Relaxed structures from a DFT study of these cases:
- tetrakis(dimethylamido)hafnium adsorbed on a full inhibitor layer of aniline (bound by aniline → C6H6N* + ½ H2; 1.9 per nm²), less one molecule per cell, on bare Ru(0001)
- the reaction Hf(NMe2)4 → Hf(NMe2)3* + NMe2* (Hf(NMe2)4 = tetrakis(dimethylamido)hafnium) at a full inhibitor layer of aniline (bound by aniline → C6H6N* + ½ H2; 1.9 per nm²) on bare Ru(0001)
- the reaction Hf(NMe2)4 → C8H23HfN4* + H* (by C-H scission; Hf(NMe2)4 = tetrakis(dimethylamido)hafnium) at a full inhibitor layer of aniline (bound by aniline → C6H6N* + ½ H2; 1.9 per nm²), less one molecule per cell, on bare Ru(0001)
- the reaction [C6H5N]H* + Hf(NMe2)4 → [C6H5N]Hf(NMe2)3* + HNMe2 (Hf(NMe2)4 = tetrakis(dimethylamido)hafnium) at a full inhibitor layer of aniline (bound by aniline → C6H6N* + ½ H2; 1.9 per nm²) on bare Ru(0001)
- the reaction Hf(NMe2)4 → C8H23HfN4* + H* (by C-H scission; Hf(NMe2)4 = tetrakis(dimethylamido)hafnium) at a full inhibitor layer of aniline (bound by aniline → C6H6N* + ½ H2; 1.9 per nm²) on bare Ru(0001)
- tetrakis(dimethylamido)hafnium adsorbed on a full inhibitor layer of aniline (bound by aniline → C6H6N* + ½ H2; 1.9 per nm²) on bare Ru(0001)

They can include metastable forms and reference structures, such as a clean host or a free molecule. Learned potentials proposed many of the starting structures, and made any amorphous part.

A slab (C26H42HfN7Ru100), relaxed in r2SCAN+rVV10 with the first 50 atoms held:
176
Lattice="13.485 0 0 -6.7425 11.6784 0 0 0 27.5" pbc="T T F"
Ru 0 1.557 6
Ru 2.697 1.557 6
Ru 5.394 1.557 6
Ru 8.091 1.557 6
Ru 10.788 1.557 6
Ru -1.349 3.893 6
Ru 1.348 3.893 6
Ru 4.045 3.893 6
Ru 6.742 3.893 6
Ru 9.439 3.893 6
Ru -2.697 6.229 6
Ru 0 6.229 6
Ru 2.697 6.229 6
Ru 5.394 6.229 6
Ru 8.091 6.229 6
Ru -4.046 8.564 6
Ru -1.349 8.564 6
Ru 1.348 8.564 6
Ru 4.045 8.564 6
Ru 6.742 8.564 6
Ru -5.394 10.9 6
Ru -2.697 10.9 6
Ru 0 10.9 6
Ru 2.697 10.9 6
Ru 5.394 10.9 6
Ru 1.348 0.779 8.126
Ru 4.045 0.779 8.126
Ru 6.742 0.779 8.126
Ru 9.439 0.779 8.126
Ru 12.136 0.779 8.126
Ru 0 3.114 8.126
Ru 2.697 3.114 8.126
Ru 5.394 3.114 8.126
Ru 8.091 3.114 8.126
Ru 10.788 3.114 8.126
Ru -1.349 5.45 8.126
Ru 1.348 5.45 8.126
Ru 4.045 5.45 8.126
Ru 6.742 5.45 8.126
Ru 9.439 5.45 8.126
Ru -2.697 7.786 8.126
Ru 0 7.786 8.126
Ru 2.697 7.786 8.126
Ru 5.394 7.786 8.126
Ru 8.091 7.786 8.126
Ru -4.046 10.121 8.126
Ru -1.349 10.121 8.126
Ru 1.348 10.121 8.126
Ru 4.045 10.121 8.126
Ru 6.742 10.121 8.126
Ru 2.694 1.561 10.237
Ru -1.351 3.891 10.226
Ru 1.349 3.9 10.248
Ru 4.053 3.889 10.248
Ru 9.437 3.898 10.246
Ru 5.395 6.227 10.223
Ru -1.347 8.554 10.239
Ru 1.353 8.564 10.25
Ru 4.039 8.567 10.246
Ru 6.746 8.564 10.244
Ru -2.695 10.908 10.226
Ru 5.399 1.547 10.273
Ru -0.004 1.552 10.256
Ru 8.097 1.557 10.254
Ru 10.799 1.557 10.257
Ru 6.741 3.88 10.251
Ru -2.707 6.229 10.259
Ru 0.007 6.216 10.267
Ru 2.698 6.23 10.265
Ru 8.081 6.231 10.275
Ru -4.044 8.561 10.26
Ru -5.388 10.901 10.255
Ru 0 10.912 10.258
Ru 2.7 10.914 10.254
Ru 5.399 10.9 10.264
Ru 12.156 0.729 12.313
Ru 1.358 0.774 12.289
Ru 9.444 0.769 12.287
Ru 0.036 3.078 12.326
Ru 2.71 3.117 12.27
Ru 5.411 3.109 12.298
Ru 8.098 3.091 12.28
Ru 4.052 5.433 12.326
Ru 6.767 5.41 12.331
Ru 9.44 5.445 12.293
Ru -1.36 5.484 12.322
Ru -2.687 7.775 12.289
Ru 0.031 7.803 12.276
Ru 2.663 7.83 12.3
Ru 5.382 7.83 12.311
Ru 8.102 7.792 12.348
Ru -4.042 10.118 12.326
Ru -1.32 10.086 12.296
Ru 1.384 10.096 12.276
Ru 4.032 10.165 12.309
Ru 6.731 10.159 12.285
Ru 4.03 0.823 12.359
Ru 6.794 0.791 12.389
Ru 10.768 3.106 12.353
Ru 1.361 5.465 12.363
C -1.112 2.485 14.426
C 0.003 4.713 14.448
C 4.291 7.03 14.403
C 6.776 7.028 14.437
C 5.527 7.759 14.444
C -2.808 9.57 14.415
C -1.47 10.116 14.439
C 2.985 0.155 14.45
C 4.295 0.734 14.491
C 11.074 3.095 14.503
C 0.09 3.265 14.46
C -2.483 4.521 14.466
C 5.491 4.892 14.457
C -1.302 5.343 14.478
N 1.164 5.421 14.5
C 4.251 5.598 14.479
C 6.745 5.581 14.478
N 7.947 7.725 14.484
C -3.958 10.408 14.483
H 0.651 11.343 14.55
C -1.287 11.549 14.459
N 6.708 0.434 14.563
H 3.417 10.07 14.587
H 12.446 1.429 14.695
H 5.488 3.838 14.737
H 0.964 6.39 14.749
H 3.382 7.569 14.671
H -2.93 8.524 14.7
H 2.144 0.78 14.752
H 10.063 4.991 14.758
H 8.7 7.091 14.756
H 5.549 8.766 14.848
H -0.672 9.505 14.847
H 4.434 1.725 14.907
H 10.254 2.52 14.92
H 1.001 2.844 14.872
H 3.347 5.126 14.85
H 7.618 5.078 14.871
H -1.365 6.344 14.895
H -4.885 9.992 14.857
H 1.435 8.444 15.264
H 7.304 2.727 15.406
C 3.276 10.478 15.626
H 3.566 11.531 15.577
H 8.73 3.699 15.801
N 1.925 10.332 16.088
C 7.917 3.097 16.235
C 1.55 8.947 16.244
H 3.998 9.939 16.265
H 7.312 3.791 16.845
H 2.298 8.379 16.821
H 0.596 8.855 16.775
Hf 7.553 0.165 17.023
N 8.452 2.003 17.007
H 3.842 1.385 17.159
H -2.867 10.576 17.239
H 5.366 2.264 17.385
N 5.55 0.171 17.478
H 10.268 2.98 17.47
C 4.799 1.383 17.706
H -1.359 9.768 17.697
C -1.951 10.677 17.843
C 9.424 2.482 17.972
H 3.174 10.255 18.323
H 9.817 1.657 18.566
H 8.982 3.218 18.663
H 4.553 1.52 18.772
H -2.257 10.7 18.901
N 1.399 11.228 18.887
C 2.633 10.551 19.221
H 2.445 9.647 19.82
H 3.3 11.19 19.822
H 6.496 0.414 19.868
C 0.699 11.601 20.1
H 8.04 0.61 20.719
H 0.482 10.72 20.724

A slab (C26H42HfN7Ru100), relaxed in r2SCAN+rVV10 with the first 50 atoms held:
176
Lattice="13.485 0 0 -6.7425 11.6784 0 0 0 27.5" pbc="T T F"
Ru 0 1.557 6
Ru 2.697 1.557 6
Ru 5.394 1.557 6
Ru 8.091 1.557 6
Ru 10.788 1.557 6
Ru -1.349 3.893 6
Ru 1.348 3.893 6
Ru 4.045 3.893 6
Ru 6.742 3.893 6
Ru 9.439 3.893 6
Ru -2.697 6.229 6
Ru 0 6.229 6
Ru 2.697 6.229 6
Ru 5.394 6.229 6
Ru 8.091 6.229 6
Ru -4.046 8.564 6
Ru -1.349 8.564 6
Ru 1.348 8.564 6
Ru 4.045 8.564 6
Ru 6.742 8.564 6
Ru -5.394 10.9 6
Ru -2.697 10.9 6
Ru 0 10.9 6
Ru 2.697 10.9 6
Ru 5.394 10.9 6
Ru 1.348 0.779 8.126
Ru 4.045 0.779 8.126
Ru 6.742 0.779 8.126
Ru 9.439 0.779 8.126
Ru 12.136 0.779 8.126
Ru 0 3.114 8.126
Ru 2.697 3.114 8.126
Ru 5.394 3.114 8.126
Ru 8.091 3.114 8.126
Ru 10.788 3.114 8.126
Ru -1.349 5.45 8.126
Ru 1.348 5.45 8.126
Ru 4.045 5.45 8.126
Ru 6.742 5.45 8.126
Ru 9.439 5.45 8.126
Ru -2.697 7.786 8.126
Ru 0 7.786 8.126
Ru 2.697 7.786 8.126
Ru 5.394 7.786 8.126
Ru 8.091 7.786 8.126
Ru -4.046 10.121 8.126
Ru -1.349 10.121 8.126
Ru 1.348 10.121 8.126
Ru 4.045 10.121 8.126
Ru 6.742 10.121 8.126
Ru 2.694 1.561 10.237
Ru -1.351 3.891 10.226
Ru 1.349 3.9 10.249
Ru 4.053 3.89 10.249
Ru 9.438 3.898 10.247
Ru 5.396 6.228 10.223
Ru -1.346 8.554 10.239
Ru 4.039 8.567 10.246
Ru 6.746 8.564 10.246
Ru -2.695 10.907 10.226
Ru 5.4 1.547 10.272
Ru -0.004 1.552 10.255
Ru 8.097 1.557 10.254
Ru 10.799 1.558 10.257
Ru 6.741 3.88 10.25
Ru -2.706 6.229 10.259
Ru 0.007 6.216 10.266
Ru 2.698 6.231 10.265
Ru 8.082 6.231 10.275
Ru -4.044 8.562 10.261
Ru 1.353 8.565 10.251
Ru -5.387 10.901 10.255
Ru 0.001 10.912 10.259
Ru 2.7 10.914 10.255
Ru 5.399 10.9 10.263
Ru 12.157 0.729 12.314
Ru 1.358 0.775 12.29
Ru 9.446 0.768 12.288
Ru 0.037 3.077 12.323
Ru 2.71 3.118 12.272
Ru 5.412 3.11 12.3
Ru 8.098 3.091 12.28
Ru 4.052 5.435 12.322
Ru 6.768 5.411 12.33
Ru 9.441 5.446 12.296
Ru -1.357 5.484 12.32
Ru -2.686 7.776 12.291
Ru 0.032 7.803 12.277
Ru 2.665 7.832 12.302
Ru 5.382 7.831 12.311
Ru 8.103 7.792 12.35
Ru -4.041 10.12 12.324
Ru -1.318 10.086 12.296
Ru 1.387 10.097 12.278
Ru 4.033 10.166 12.307
Ru 6.731 10.159 12.286
Ru 4.031 0.823 12.352
Ru 6.794 0.792 12.388
Ru 10.77 3.106 12.351
Ru 1.362 5.466 12.362
C 2.982 0.141 14.449
C -1.116 2.48 14.424
C -0.002 4.709 14.446
C 5.49 4.886 14.447
C 4.289 7.024 14.403
C 6.774 7.023 14.437
C 5.524 7.754 14.444
C -2.794 9.564 14.411
C -1.462 10.12 14.438
C 4.288 0.73 14.484
C 11.07 3.09 14.499
C 0.085 3.261 14.458
C -2.489 4.516 14.457
C -1.307 5.338 14.473
N 1.159 5.416 14.498
C 4.249 5.593 14.475
C 6.744 5.577 14.475
N 7.943 7.722 14.485
C -3.95 10.394 14.482
C -1.287 11.554 14.457
N 6.701 0.451 14.56
H 0.651 11.367 14.566
H 2.136 0.761 14.747
H 12.443 1.425 14.694
H 5.486 3.832 14.726
H 10.057 4.985 14.749
H 0.96 6.386 14.747
H 3.379 7.564 14.672
H -2.909 8.516 14.693
H 3.398 10.085 14.657
H 3.347 5.118 14.848
H 8.697 7.09 14.758
H 5.545 8.761 14.846
H -0.658 9.514 14.843
H 4.418 1.723 14.897
H 10.248 2.513 14.91
H 0.996 2.841 14.87
H 7.617 5.072 14.868
H -1.372 6.339 14.893
H -4.875 9.97 14.853
H 1.428 8.453 15.278
H 7.261 2.739 15.466
C 3.244 10.484 15.692
H 3.53 11.54 15.655
H 8.727 3.676 15.78
N 1.884 10.334 16.137
C 7.92 3.101 16.261
C 1.514 8.945 16.267
H 3.958 9.948 16.342
H 0.547 8.841 16.772
H 7.362 3.817 16.89
H 2.251 8.374 16.855
N 8.459 1.999 17.017
Hf 7.527 0.178 17.061
H 3.815 1.429 17.121
H -2.894 10.609 17.217
H 5.339 2.304 17.351
H 10.311 2.934 17.425
N 5.515 0.212 17.474
C 4.766 1.429 17.678
H -1.398 9.815 17.736
C -1.995 10.726 17.844
C 9.47 2.455 17.951
H 3.085 10.213 18.413
H 9.863 1.62 18.532
H 4.51 1.58 18.739
H 9.069 3.198 18.658
H -2.331 10.772 18.892
N 1.335 11.252 18.937
C 2.54 10.539 19.3
H 6.447 0.511 19.876
H 2.313 9.648 19.906
H 3.219 11.163 19.903
C 0.625 11.664 20.133
H 7.979 0.656 20.756
H 0.359 10.799 20.761

A slab (C26H42HfN7Ru100), relaxed in r2SCAN+rVV10 with the first 50 atoms held:
176
Lattice="13.485 0 0 -6.7425 11.6784 0 0 0 27.5" pbc="T T F"
Ru 0 1.557 6
Ru 2.697 1.557 6
Ru 5.394 1.557 6
Ru 8.091 1.557 6
Ru 10.788 1.557 6
Ru -1.349 3.893 6
Ru 1.348 3.893 6
Ru 4.045 3.893 6
Ru 6.742 3.893 6
Ru 9.439 3.893 6
Ru -2.697 6.229 6
Ru 0 6.229 6
Ru 2.697 6.229 6
Ru 5.394 6.229 6
Ru 8.091 6.229 6
Ru -4.046 8.564 6
Ru -1.349 8.564 6
Ru 1.348 8.564 6
Ru 4.045 8.564 6
Ru 6.742 8.564 6
Ru -5.394 10.9 6
Ru -2.697 10.9 6
Ru 0 10.9 6
Ru 2.697 10.9 6
Ru 5.394 10.9 6
Ru 1.348 0.779 8.126
Ru 4.045 0.779 8.126
Ru 6.742 0.779 8.126
Ru 9.439 0.779 8.126
Ru 12.136 0.779 8.126
Ru 0 3.114 8.126
Ru 2.697 3.114 8.126
Ru 5.394 3.114 8.126
Ru 8.091 3.114 8.126
Ru 10.788 3.114 8.126
Ru -1.349 5.45 8.126
Ru 1.348 5.45 8.126
Ru 4.045 5.45 8.126
Ru 6.742 5.45 8.126
Ru 9.439 5.45 8.126
Ru -2.697 7.786 8.126
Ru 0 7.786 8.126
Ru 2.697 7.786 8.126
Ru 5.394 7.786 8.126
Ru 8.091 7.786 8.126
Ru -4.046 10.121 8.126
Ru -1.349 10.121 8.126
Ru 1.348 10.121 8.126
Ru 4.045 10.121 8.126
Ru 6.742 10.121 8.126
Ru 2.696 1.561 10.24
Ru -1.349 3.892 10.225
Ru 4.054 3.887 10.248
Ru 6.742 3.88 10.249
Ru 9.436 3.896 10.242
Ru 5.396 6.226 10.22
Ru -1.345 8.557 10.238
Ru 1.349 8.56 10.245
Ru 4.04 8.566 10.238
Ru 6.749 8.562 10.242
Ru -5.386 10.903 10.249
Ru -2.695 10.909 10.227
Ru 5.402 1.546 10.283
Ru -0.001 1.553 10.26
Ru 8.093 1.557 10.264
Ru 10.795 1.556 10.25
Ru 1.349 3.899 10.25
Ru -2.705 6.23 10.26
Ru 0.003 6.215 10.265
Ru 2.698 6.229 10.265
Ru 8.083 6.23 10.274
Ru -4.044 8.561 10.259
Ru 0.002 10.912 10.256
Ru 2.702 10.913 10.254
Ru 5.404 10.902 10.255
Ru 12.172 0.732 12.306
Ru 1.359 0.772 12.296
Ru 9.441 0.784 12.322
Ru 0.036 3.086 12.331
Ru 2.712 3.119 12.271
Ru 5.418 3.11 12.304
Ru 8.103 3.092 12.281
Ru 10.774 3.104 12.329
Ru 4.05 5.434 12.322
Ru 6.769 5.41 12.328
Ru -1.361 5.492 12.33
Ru 9.443 5.45 12.295
Ru -2.692 7.784 12.287
Ru 0.029 7.808 12.273
Ru 2.666 7.816 12.293
Ru 5.384 7.831 12.298
Ru 8.097 7.793 12.348
Ru -4.04 10.112 12.331
Ru -1.319 10.091 12.298
Ru 1.38 10.079 12.303
Ru 4.061 10.153 12.312
Ru 6.724 10.161 12.279
Ru 4.034 0.824 12.364
Ru 6.786 0.81 12.392
Ru 1.364 5.467 12.358
H 2.682 10.909 13.359
C 2.916 0.193 14.412
C -1.137 2.555 14.43
C -2.468 4.626 14.427
C 5.519 4.858 14.435
C 4.258 6.96 14.385
C 6.744 7.031 14.428
C 5.476 7.728 14.43
C -2.941 9.575 14.395
C -1.583 10.089 14.439
C 4.247 0.736 14.494
C 11.062 3.194 14.472
C 0.078 3.312 14.467
C 0.019 4.762 14.452
C -1.272 5.419 14.48
N 1.191 5.451 14.508
C 4.258 5.531 14.474
C 6.753 5.585 14.465
N 7.9 7.754 14.487
C -4.062 10.45 14.474
H 0.568 11.268 14.496
C -1.369 11.511 14.499
H 3.328 7.471 14.639
N 6.648 0.336 14.741
H 2.091 0.842 14.71
H 12.401 1.5 14.702
H 5.539 3.802 14.712
H 10.08 5.114 14.699
H 0.996 6.431 14.721
H -3.089 8.539 14.699
H 3.371 5.035 14.85
H 7.649 5.113 14.842
H 8.66 7.131 14.765
H 5.47 8.732 14.844
H -5.004 10.065 14.844
H 4.402 1.719 14.922
H 10.216 2.653 14.88
H 0.979 2.875 14.886
H -1.318 6.426 14.885
H -0.821 9.457 14.886
H 1.528 9.178 15.091
H 4.017 10.62 15.367
H 7.402 3.067 15.534
H 10.164 0.682 15.694
C 3.228 11.292 15.708
H 8.903 3.859 16.018
C 1.871 9.433 16.112
N 2.112 10.864 16.172
H 2.781 8.859 16.307
C 7.987 3.392 16.404
H 1.105 9.154 16.836
H 3.424 0.16 16.941
H 7.42 4.175 16.93
Hf 7.192 0.621 16.981
H 3.828 2.594 17
N 8.298 2.269 17.257
N 5.26 1.097 17.44
H -2.015 10.736 17.399
H 5.407 3.191 17.545
C 4.285 0.039 17.61
C 4.672 2.394 17.682
H 10.195 2.954 17.866
C 9.243 2.611 18.298
H 2.764 10.499 18.388
H 3.898 0.005 18.64
H 4.276 2.476 18.706
N 0.818 11.261 18.738
H 9.438 1.745 18.93
H 8.863 3.422 18.934
C 1.984 10.498 19.146
H 1.732 9.451 19.378
H 5.801 0.273 19.679
C -0.09 11.307 19.878
H -0.462 10.305 20.143
H 2.419 10.921 20.064
H 7.17 0.019 20.767

A slab (C26H42HfN7Ru100), relaxed in r2SCAN+rVV10 with the first 50 atoms held:
176
Lattice="13.485 0 0 -6.7425 11.6784 0 0 0 27.5" pbc="T T F"
Ru 0 1.557 6
Ru 2.697 1.557 6
Ru 5.394 1.557 6
Ru 8.091 1.557 6
Ru 10.788 1.557 6
Ru -1.349 3.893 6
Ru 1.348 3.893 6
Ru 4.045 3.893 6
Ru 6.742 3.893 6
Ru 9.439 3.893 6
Ru -2.697 6.229 6
Ru 0 6.229 6
Ru 2.697 6.229 6
Ru 5.394 6.229 6
Ru 8.091 6.229 6
Ru -4.046 8.564 6
Ru -1.349 8.564 6
Ru 1.348 8.564 6
Ru 4.045 8.564 6
Ru 6.742 8.564 6
Ru -5.394 10.9 6
Ru -2.697 10.9 6
Ru 0 10.9 6
Ru 2.697 10.9 6
Ru 5.394 10.9 6
Ru 1.348 0.779 8.126
Ru 4.045 0.779 8.126
Ru 6.742 0.779 8.126
Ru 9.439 0.779 8.126
Ru 12.136 0.779 8.126
Ru 0 3.114 8.126
Ru 2.697 3.114 8.126
Ru 5.394 3.114 8.126
Ru 8.091 3.114 8.126
Ru 10.788 3.114 8.126
Ru -1.349 5.45 8.126
Ru 1.348 5.45 8.126
Ru 4.045 5.45 8.126
Ru 6.742 5.45 8.126
Ru 9.439 5.45 8.126
Ru -2.697 7.786 8.126
Ru 0 7.786 8.126
Ru 2.697 7.786 8.126
Ru 5.394 7.786 8.126
Ru 8.091 7.786 8.126
Ru -4.046 10.121 8.126
Ru -1.349 10.121 8.126
Ru 1.348 10.121 8.126
Ru 4.045 10.121 8.126
Ru 6.742 10.121 8.126
Ru 0.002 1.556 10.25
Ru 2.693 1.561 10.24
Ru -1.348 3.891 10.229
Ru 1.35 3.898 10.247
Ru 4.054 3.889 10.247
Ru 6.743 3.879 10.249
Ru 9.435 3.897 10.238
Ru 5.395 6.227 10.221
Ru -1.345 8.56 10.243
Ru 4.039 8.561 10.237
Ru 6.748 8.561 10.246
Ru -5.387 10.901 10.25
Ru -2.694 10.904 10.221
Ru 5.405 1.548 10.276
Ru 8.092 1.56 10.266
Ru 10.795 1.561 10.257
Ru -2.703 6.231 10.258
Ru 0.004 6.216 10.264
Ru 2.699 6.232 10.262
Ru 8.083 6.231 10.273
Ru -4.042 8.559 10.263
Ru 1.35 8.569 10.25
Ru 0.005 10.913 10.26
Ru 2.7 10.911 10.256
Ru 5.402 10.903 10.259
Ru 12.184 0.731 12.322
Ru 1.356 0.765 12.301
Ru 4.037 0.821 12.317
Ru 9.425 0.771 12.312
Ru 0.039 3.075 12.346
Ru 2.709 3.12 12.271
Ru 5.415 3.113 12.304
Ru 8.111 3.092 12.283
Ru 10.779 3.121 12.349
Ru 4.048 5.435 12.315
Ru 6.77 5.402 12.327
Ru 9.443 5.442 12.288
Ru -1.356 5.49 12.32
Ru -2.688 7.778 12.294
Ru 0.028 7.812 12.276
Ru 2.659 7.844 12.299
Ru 5.389 7.823 12.307
Ru -4.054 10.105 12.333
Ru -1.321 10.101 12.303
Ru 1.392 10.092 12.294
Ru 4.038 10.137 12.307
Ru 6.732 10.146 12.28
Ru 6.785 0.814 12.399
Ru 1.366 5.479 12.355
Ru 8.101 7.778 12.352
H 4.076 11.65 13.362
C 2.773 0.073 14.372
C -0.968 2.519 14.443
C 5.487 4.817 14.415
C 4.284 6.959 14.407
C 6.772 6.953 14.442
C 5.522 7.688 14.443
C -2.915 9.534 14.394
C -1.596 10.139 14.439
C 4.063 0.716 14.45
C 11.191 3.083 14.486
C 0.192 3.347 14.478
C -2.431 4.5 14.473
C 0.045 4.79 14.453
C -1.284 5.368 14.478
N 1.18 5.535 14.502
C 4.246 5.529 14.46
C 6.742 5.507 14.477
N 7.941 7.652 14.497
C -4.096 10.328 14.482
C -1.497 11.574 14.489
H 1.899 0.672 14.644
H 12.628 1.473 14.725
H 5.475 3.758 14.689
H 0.945 6.51 14.695
H 8.697 7.01 14.739
H 3.372 7.496 14.674
H -2.992 8.486 14.688
H 0.453 11.459 14.704
N 6.474 0.505 14.77
H 9.113 0.489 14.789
H 10.095 4.925 14.765
H 3.34 5.056 14.819
H -5.012 9.872 14.835
H 4.135 1.714 14.866
H 10.392 2.476 14.89
H 1.133 2.971 14.87
H 7.613 4.992 14.863
H -1.384 6.369 14.89
H 5.54 8.692 14.856
H -0.79 9.568 14.889
C 9.501 0.262 15.786
H 8.612 3.144 15.759
H 3.811 11.648 15.85
H 2.71 1.954 16.719
N 8.742 0.341 16.802
Hf 6.518 1.305 16.837
C 8.675 3.45 16.812
H 8.623 4.55 16.833
H 3.73 4.124 16.879
H 0.206 10.016 16.93
H 3.606 0.517 17.238
N 4.743 2.296 17.213
H 9.677 3.165 17.178
H 5.445 4.277 17.293
C 3.49 1.59 17.407
C 4.54 3.705 17.494
N 7.61 2.859 17.579
H -1.304 9.533 17.719
C -0.376 10.11 17.851
H 3.629 11.433 18.024
C 9.328 0.068 18.108
N -0.649 11.499 18.161
H 3.103 1.737 18.427
H 4.251 3.865 18.546
H 2.004 10.976 18.612
H 9.261 0.975 18.712
H 0.198 9.618 18.653
C 7.545 3.379 18.924
H 7.39 4.468 18.93
C -1.317 11.627 19.437
H 6.717 2.922 19.471
H 8.472 3.183 19.488
H -2.248 11.042 19.469
H 5.171 0.992 19.633
H -0.68 11.269 20.261

A slab (C26H42HfN7Ru100), relaxed in r2SCAN+rVV10 with the first 50 atoms held:
176
Lattice="13.485 0 0 -6.7425 11.6784 0 0 0 27.5" pbc="T T F"
Ru 0 1.557 6
Ru 2.697 1.557 6
Ru 5.394 1.557 6
Ru 8.091 1.557 6
Ru 10.788 1.557 6
Ru -1.349 3.893 6
Ru 1.348 3.893 6
Ru 4.045 3.893 6
Ru 6.742 3.893 6
Ru 9.439 3.893 6
Ru -2.697 6.229 6
Ru 0 6.229 6
Ru 2.697 6.229 6
Ru 5.394 6.229 6
Ru 8.091 6.229 6
Ru -4.046 8.564 6
Ru -1.349 8.564 6
Ru 1.348 8.564 6
Ru 4.045 8.564 6
Ru 6.742 8.564 6
Ru -5.394 10.9 6
Ru -2.697 10.9 6
Ru 0 10.9 6
Ru 2.697 10.9 6
Ru 5.394 10.9 6
Ru 1.348 0.779 8.126
Ru 4.045 0.779 8.126
Ru 6.742 0.779 8.126
Ru 9.439 0.779 8.126
Ru 12.136 0.779 8.126
Ru 0 3.114 8.126
Ru 2.697 3.114 8.126
Ru 5.394 3.114 8.126
Ru 8.091 3.114 8.126
Ru 10.788 3.114 8.126
Ru -1.349 5.45 8.126
Ru 1.348 5.45 8.126
Ru 4.045 5.45 8.126
Ru 6.742 5.45 8.126
Ru 9.439 5.45 8.126
Ru -2.697 7.786 8.126
Ru 0 7.786 8.126
Ru 2.697 7.786 8.126
Ru 5.394 7.786 8.126
Ru 8.091 7.786 8.126
Ru -4.046 10.121 8.126
Ru -1.349 10.121 8.126
Ru 1.348 10.121 8.126
Ru 4.045 10.121 8.126
Ru 6.742 10.121 8.126
Ru 2.692 1.561 10.241
Ru -1.348 3.887 10.24
Ru 1.35 3.901 10.241
Ru 4.054 3.89 10.244
Ru 6.749 3.879 10.25
Ru 9.436 3.894 10.241
Ru 5.4 6.228 10.221
Ru -1.35 8.56 10.23
Ru 1.35 8.559 10.244
Ru 4.046 8.566 10.24
Ru 6.748 8.557 10.248
Ru -2.698 10.906 10.221
Ru 0.009 1.557 10.253
Ru 5.403 1.551 10.271
Ru 8.111 1.556 10.285
Ru 10.783 1.557 10.264
Ru -2.703 6.229 10.262
Ru 0 6.211 10.261
Ru 2.694 6.232 10.252
Ru 8.085 6.229 10.272
Ru -4.047 8.56 10.265
Ru -5.389 10.905 10.251
Ru 0.004 10.92 10.26
Ru 2.713 10.916 10.25
Ru 5.398 10.887 10.253
Ru 1.359 0.766 12.318
Ru 4.031 0.836 12.321
Ru 12.204 0.755 12.262
Ru 2.706 3.132 12.268
Ru 5.416 3.125 12.294
Ru 8.131 3.091 12.291
Ru 4.049 5.442 12.3
Ru 6.783 5.395 12.341
Ru 9.447 5.446 12.29
Ru -1.36 5.496 12.329
Ru -2.692 7.786 12.285
Ru 0.011 7.81 12.261
Ru 2.669 7.819 12.275
Ru 5.389 7.825 12.312
Ru -4.063 10.105 12.346
Ru -1.334 10.101 12.292
Ru 1.348 10.077 12.265
Ru 6.737 10.144 12.278
Ru 4.007 10.153 12.341
Ru 9.485 0.717 12.407
Ru 6.755 0.833 12.376
Ru 0.039 3.078 12.375
Ru 10.789 3.115 12.356
Ru 1.373 5.505 12.357
Ru 8.105 7.78 12.355
N 3.378 11.095 14.144
C 2.684 0.143 14.408
C 5.549 4.809 14.379
C 4.295 5.509 14.437
C 4.317 6.94 14.399
C 6.808 6.957 14.446
C 5.549 7.68 14.442
C -2.955 9.611 14.404
H 1.464 10.131 14.369
C -1.633 10.223 14.402
C -1.57 11.667 14.397
C 3.976 0.787 14.474
C -0.851 2.667 14.477
C 11.279 3.181 14.48
C 0.279 3.525 14.488
C -2.376 4.601 14.456
C 0.094 4.961 14.46
C -1.252 5.496 14.485
C 6.797 5.509 14.483
N 1.212 5.725 14.509
N 7.966 7.672 14.506
C -4.146 10.389 14.502
H 5.367 11.658 14.534
N 6.374 0.683 14.633
H 7.145 0.025 14.728
H 1.811 0.727 14.711
H 5.54 3.751 14.655
H 10.136 5.002 14.738
H 0.958 6.705 14.652
H 8.73 7.039 14.744
H 3.398 7.456 14.678
H -3.019 8.567 14.712
H -0.693 1.658 14.822
H 4.053 1.839 14.752
H 3.403 5.027 14.813
H 10.495 2.572 14.911
H 1.231 3.175 14.874
H 7.665 5.004 14.895
H -1.387 6.503 14.87
H 5.562 8.678 14.868
H -0.832 9.693 14.909
H -5.05 9.912 14.859
C 2.341 10.474 14.956
C 4.448 11.424 15.079
H 2.719 9.574 15.466
H 10.922 0.582 15.741
H 7.931 2.795 15.743
H 4.678 10.558 15.72
H 1.983 11.17 15.735
H 9.355 2.02 16.432
H 2.841 3.844 16.472
H 2.791 2.078 16.631
Hf 5.737 1.27 16.661
C 8.403 2.5 16.692
N 4.664 2.945 17.083
C 3.212 2.992 17.059
H 4.879 5.049 17.07
H -1.48 9.344 17.226
H 0.004 10.312 17.209
H 8.637 3.415 17.258
N 7.559 1.588 17.441
C 5.209 4.171 17.641
H 6.3 4.152 17.628
C -0.955 10.172 17.723
N -1.738 11.392 17.707
H -3.628 10.461 17.85
H 2.801 3.097 18.074
H 9.142 0.499 18.318
H 3.165 0.479 18.366
C -3.018 11.22 18.361
C 8.229 1.045 18.601
H 4.885 4.311 18.682
H -0.727 9.857 18.752
H 7.569 0.361 19.135
H 8.529 1.84 19.297
H -2.893 10.899 19.404
